Relaxed structures: F-43m InAs(110) on Fm-3m PbSe(110)

1 cell of InAs(110) on 1 of PbSe(110), with [1-10] along [1-10]; the film is strained by +0.9% and +0.9% in the plane and −0.6% along its normal. The learned potential PET-MAD placed the film on the substrate, for up to three pairs of terminations. DFT then relaxed up to 6 Å on each side of the interface, with the rest of the substrate held and the rest of the film rigid, and the same atoms of each slab alone.

The interface (11 As, 11 In, 11 Pb and 11 Se atoms), relaxed in r2SCAN+rVV10:
44
Lattice="4.3452 0 0 0 6.145 0 0 0 60.48" pbc="T T F"
Pb 0.002 0.197 7.511
Se 4.342 2.986 7.473
Pb 2.17 3.083 9.417
Se 2.174 6.138 9.441
Pb 0.001 0.026 11.824
Se 0.002 3.039 11.825
Se 2.173 0 13.907
Pb 2.173 3.072 13.907
Pb 0 0 16.079
Se 0 3.072 16.079
Se 2.173 0 18.252
Pb 2.173 3.072 18.252
Pb 0 0 20.424
Se 0 3.072 20.424
Se 2.173 0 22.597
Pb 2.173 3.072 22.597
Pb 4.344 6.113 24.741
Se 4.345 3.088 24.762
Se 2.172 0.003 26.94
Pb 2.171 3.017 26.998
Pb 4.344 6.058 29.035
Se 4.344 3.159 29.086
As 2.171 0.657 31.293
In 4.344 2.205 31.617
In 2.171 5.401 33.503
As 4.343 3.889 33.6
As 2.17 0.769 35.676
In 4.343 2.284 35.707
As 4.343 3.851 37.825
In 2.171 5.372 37.825
As 2.17 0.778 39.964
In 4.343 2.3 39.964
As 4.343 3.851 42.104
In 2.171 5.372 42.104
As 2.17 0.778 44.244
In 4.343 2.3 44.244
As 4.343 3.851 46.383
In 2.171 5.372 46.383
As 2.173 0.749 48.542
In 0.001 2.281 48.488
As 0 3.864 50.63
In 2.174 5.38 50.738
In 4.342 1.865 52.302
As 2.17 0.586 53.027

The strained slab of F-43m InAs(110) alone (11 As and 11 In atoms), relaxed in r2SCAN+rVV10:
22
Lattice="4.3452 0 0 0 6.145 0 0 0 35.84" pbc="T T F"
As 2.165 0.572 6.997
In 4.337 1.851 7.721
In 2.169 5.367 9.286
As 4.34 3.85 9.394
As 2.168 0.735 11.483
In 4.341 2.267 11.536
As 4.338 3.837 13.641
In 2.166 5.358 13.641
As 2.165 0.764 15.78
In 4.339 2.286 15.78
As 4.338 3.837 17.92
In 2.166 5.358 17.92
As 2.165 0.764 20.06
In 4.339 2.286 20.06
As 4.338 3.837 22.199
In 2.166 5.358 22.199
In 4.341 2.267 24.304
As 2.168 0.735 24.358
As 4.341 3.85 26.446
In 2.17 5.366 26.554
In 4.337 1.851 28.118
As 2.165 0.572 28.843
